Relaxed structures: LuAlO3

One point defect at a time was put into LuAlO3: O vacancy (3-fold site); Lu vacancy; Li interstitial. The perfect cell has 40 atoms. Its lattice was held, and the atoms relaxed.

A neutral O vacancy (3-fold site) in LuAlO3 (Imma), 40-atom cell, relaxed in r2SCAN:
{"group": "Fmm2", "cell": {"a": 10.335, "b": 14.827, "c": 10.358}, "sites": [["Al", "8c", 0, 0.1243, 0.3754], ["Al", "8c", 0, 0.1253, 0.8751], ["Al", "16e", 0.2497, 0.1249, 0.6248], ["Lu", "4a", 0, 0, 0.1133], ["Lu", "4a", 0, 0, 0.6204], ["Lu", "8b", 0.25, 0.25, 0.3649], ["Lu", "8c", 0, 0.2499, 0.6347], ["Lu", "8d", 0.2493, 0, 0.3848], ["O", "4a", 0, 0, 0.3233], ["O", "8b", 0.25, 0.25, 0.0748], ["O", "8c", 0, 0.25, 0.9249], ["O", "8d", 0.2489, 0, 0.6749], ["O", "16e", 0.1245, 0.0971, 0.5008], ["O", "16e", 0.1246, 0.1525, 0.7496], ["O", "16e", 0.1249, 0.0973, 0.9997], ["O", "16e", 0.1253, 0.1528, 0.2501]]}

A neutral O vacancy (3-fold site) in LuAlO3 (Imma), 40-atom cell, relaxed in PBEsol:
{"group": "Fmm2", "cell": {"a": 10.327, "b": 14.829, "c": 10.355}, "sites": [["Al", "8c", 0, 0.1245, 0.3754], ["Al", "8c", 0, 0.1248, 0.8748], ["Al", "16e", 0.2496, 0.1249, 0.6249], ["Lu", "4a", 0, 0, 0.1127], ["Lu", "4a", 0, 0, 0.6196], ["Lu", "8b", 0.25, 0.25, 0.3643], ["Lu", "8c", 0, 0.25, 0.6351], ["Lu", "8d", 0.2489, 0, 0.3853], ["O", "4a", 0, 0, 0.3224], ["O", "8b", 0.25, 0.25, 0.0738], ["O", "8c", 0, 0.2498, 0.9256], ["O", "8d", 0.2483, 0, 0.6758], ["O", "16e", 0.1244, 0.0965, 0.5008], ["O", "16e", 0.1246, 0.1532, 0.7495], ["O", "16e", 0.125, 0.0965, 0.9998], ["O", "16e", 0.1253, 0.1534, 0.2501]]}

A neutral O vacancy (3-fold site) in LuAlO3 (Imma), 40-atom cell, relaxed in r2SCAN+rVV10:
{"group": "Fmm2", "cell": {"a": 10.305, "b": 14.77, "c": 10.346}, "sites": [["Al", "8c", 0, 0.1245, 0.3755], ["Al", "8c", 0, 0.1249, 0.875], ["Al", "16e", 0.2498, 0.1248, 0.6248], ["Lu", "4a", 0, 0, 0.1138], ["Lu", "4a", 0, 0, 0.6211], ["Lu", "8b", 0.25, 0.25, 0.3653], ["Lu", "8c", 0, 0.2498, 0.6343], ["Lu", "8d", 0.2489, 0, 0.3845], ["O", "4a", 0, 0, 0.3238], ["O", "8b", 0.25, 0.25, 0.0751], ["O", "8c", 0, 0.2498, 0.9245], ["O", "8d", 0.2491, 0, 0.6746], ["O", "16e", 0.1245, 0.0974, 0.5008], ["O", "16e", 0.1246, 0.1521, 0.7496], ["O", "16e", 0.1249, 0.0974, 0.9997], ["O", "16e", 0.1253, 0.1527, 0.2501]]}

A neutral Lu vacancy in LuAlO3 (Imma), 40-atom cell, spin-polarized, relaxed in r2SCAN:
{"group": "Fmm2", "cell": {"a": 10.335, "b": 14.827, "c": 10.358}, "sites": [["Al", "8c", 0, 0.125, 0.376], ["Al", "8c", 0, 0.1279, 0.8729], ["Al", "16e", 0.2486, 0.1221, 0.6276], ["Lu", "4a", 0, 0, 0.1193], ["Lu", "8b", 0.25, 0.25, 0.367], ["Lu", "8c", 0, 0.2462, 0.6345], ["Lu", "8d", 0.2449, 0, 0.3859], ["O", "4a", 0, 0, 0.329], ["O", "4a", 0, 0, 0.8354], ["O", "8b", 0.25, 0.25, 0.0764], ["O", "8c", 0, 0.2494, 0.9248], ["O", "8d", 0.2341, 0, 0.176], ["O", "16e", 0.123, 0.1536, 0.2481], ["O", "16e", 0.1237, 0.0969, 0.9982], ["O", "16e", 0.1273, 0.1527, 0.7522], ["O", "16e", 0.1324, 0.1046, 0.4926]]}

A neutral Lu vacancy in LuAlO3 (Imma), 40-atom cell, spin-polarized, relaxed in PBEsol:
{"group": "Fmm2", "cell": {"a": 10.327, "b": 14.829, "c": 10.355}, "sites": [["Al", "8c", 0, 0.1247, 0.3765], ["Al", "8c", 0, 0.1262, 0.8728], ["Al", "16e", 0.2485, 0.1222, 0.6272], ["Lu", "4a", 0, 0, 0.1182], ["Lu", "8b", 0.25, 0.25, 0.3672], ["Lu", "8c", 0, 0.2466, 0.6351], ["Lu", "8d", 0.248, 0, 0.3862], ["O", "4a", 0, 0, 0.3275], ["O", "4a", 0, 0, 0.8386], ["O", "8b", 0.25, 0.25, 0.0762], ["O", "8c", 0, 0.2491, 0.9256], ["O", "8d", 0.233, 0, 0.1767], ["O", "16e", 0.1227, 0.1546, 0.2475], ["O", "16e", 0.1232, 0.0974, 0.9996], ["O", "16e", 0.1275, 0.1528, 0.7522], ["O", "16e", 0.1345, 0.1042, 0.4907]]}

A neutral Lu vacancy in LuAlO3 (Imma), 40-atom cell, spin-polarized, relaxed in r2SCAN+rVV10:
{"group": "Fmm2", "cell": {"a": 10.305, "b": 14.77, "c": 10.346}, "sites": [["Al", "8c", 0, 0.1249, 0.3759], ["Al", "8c", 0, 0.1278, 0.8728], ["Al", "16e", 0.2486, 0.1221, 0.6277], ["Lu", "4a", 0, 0, 0.1196], ["Lu", "8b", 0.25, 0.25, 0.3673], ["Lu", "8c", 0, 0.2462, 0.6341], ["Lu", "8d", 0.245, 0, 0.3854], ["O", "4a", 0, 0, 0.3292], ["O", "4a", 0, 0, 0.835], ["O", "8b", 0.25, 0.25, 0.0767], ["O", "8c", 0, 0.2495, 0.9245], ["O", "8d", 0.234, 0, 0.1757], ["O", "16e", 0.123, 0.1534, 0.2481], ["O", "16e", 0.1238, 0.0972, 0.9981], ["O", "16e", 0.1274, 0.1525, 0.7522], ["O", "16e", 0.132, 0.1046, 0.493]]}

A neutral Li interstitial in LuAlO3 (Imma), 40-atom cell, spin-polarized, relaxed in r2SCAN:
{"group": "C2/m", "cell": {"a": 10.358, "b": 10.335, "c": 9.043, "beta": 124.94}, "sites": [["Al", "2c", 0, 0, 0.5], ["Al", "2d", 0, 0.5, 0.5], ["Al", "4f", 0.25, 0.25, 0.5], ["Al", "4g", 0, 0.2473, 0], ["Al", "4i", 0.2463, 0, 0.9957], ["Li", "2a", 0, 0, 0], ["Lu", "4i", 0.1105, 0.5, 0.2414], ["Lu", "4i", 0.1548, 0, 0.3082], ["Lu", "8j", 0.1154, 0.2475, 0.7504], ["O", "4i", 0.1687, 0.5, 0.75], ["O", "4i", 0.175, 0, 0.7483], ["O", "8j", 0.0919, 0.1236, 0.9369], ["O", "8j", 0.096, 0.1303, 0.4523], ["O", "8j", 0.1002, 0.3738, 0.9486], ["O", "8j", 0.1037, 0.3779, 0.4503], ["O", "8j", 0.1747, 0.2493, 0.2508]]}

A neutral Li interstitial in LuAlO3 (Imma), 40-atom cell, spin-polarized, relaxed in PBEsol:
{"group": "C2/m", "cell": {"a": 10.355, "b": 10.327, "c": 9.043, "beta": 124.93}, "sites": [["Al", "2c", 0, 0, 0.5], ["Al", "2d", 0, 0.5, 0.5], ["Al", "4f", 0.25, 0.25, 0.5], ["Al", "4g", 0, 0.2472, 0], ["Al", "4i", 0.2458, 0, 0.9952], ["Li", "2a", 0, 0, 0], ["Lu", "4i", 0.1101, 0.5, 0.241], ["Lu", "4i", 0.1544, 0, 0.309], ["Lu", "8j", 0.1147, 0.2476, 0.7501], ["O", "4i", 0.1702, 0.5, 0.7505], ["O", "4i", 0.1755, 0, 0.7482], ["O", "8j", 0.0896, 0.1231, 0.9338], ["O", "8j", 0.0957, 0.1305, 0.4519], ["O", "8j", 0.1001, 0.3736, 0.9477], ["O", "8j", 0.1032, 0.3781, 0.449], ["O", "8j", 0.1756, 0.2491, 0.2507]]}

A neutral Li interstitial in LuAlO3 (Imma), 40-atom cell, spin-polarized, relaxed in r2SCAN+rVV10:
{"group": "C2/m", "cell": {"a": 10.346, "b": 10.305, "c": 9.017, "beta": 125.01}, "sites": [["Al", "2c", 0, 0, 0.5], ["Al", "2d", 0, 0.5, 0.5], ["Al", "4f", 0.25, 0.25, 0.5], ["Al", "4g", 0, 0.2472, 0], ["Al", "4i", 0.2462, 0, 0.9957], ["Li", "2a", 0, 0, 0], ["Lu", "4i", 0.1108, 0.5, 0.2412], ["Lu", "4i", 0.1546, 0, 0.3081], ["Lu", "8j", 0.1157, 0.2476, 0.7502], ["O", "4i", 0.1688, 0.5, 0.7503], ["O", "4i", 0.1746, 0, 0.7483], ["O", "8j", 0.0917, 0.1235, 0.9367], ["O", "8j", 0.0962, 0.1304, 0.4529], ["O", "8j", 0.1005, 0.3737, 0.9492], ["O", "8j", 0.1036, 0.3779, 0.4504], ["O", "8j", 0.1744, 0.2492, 0.2508]]}
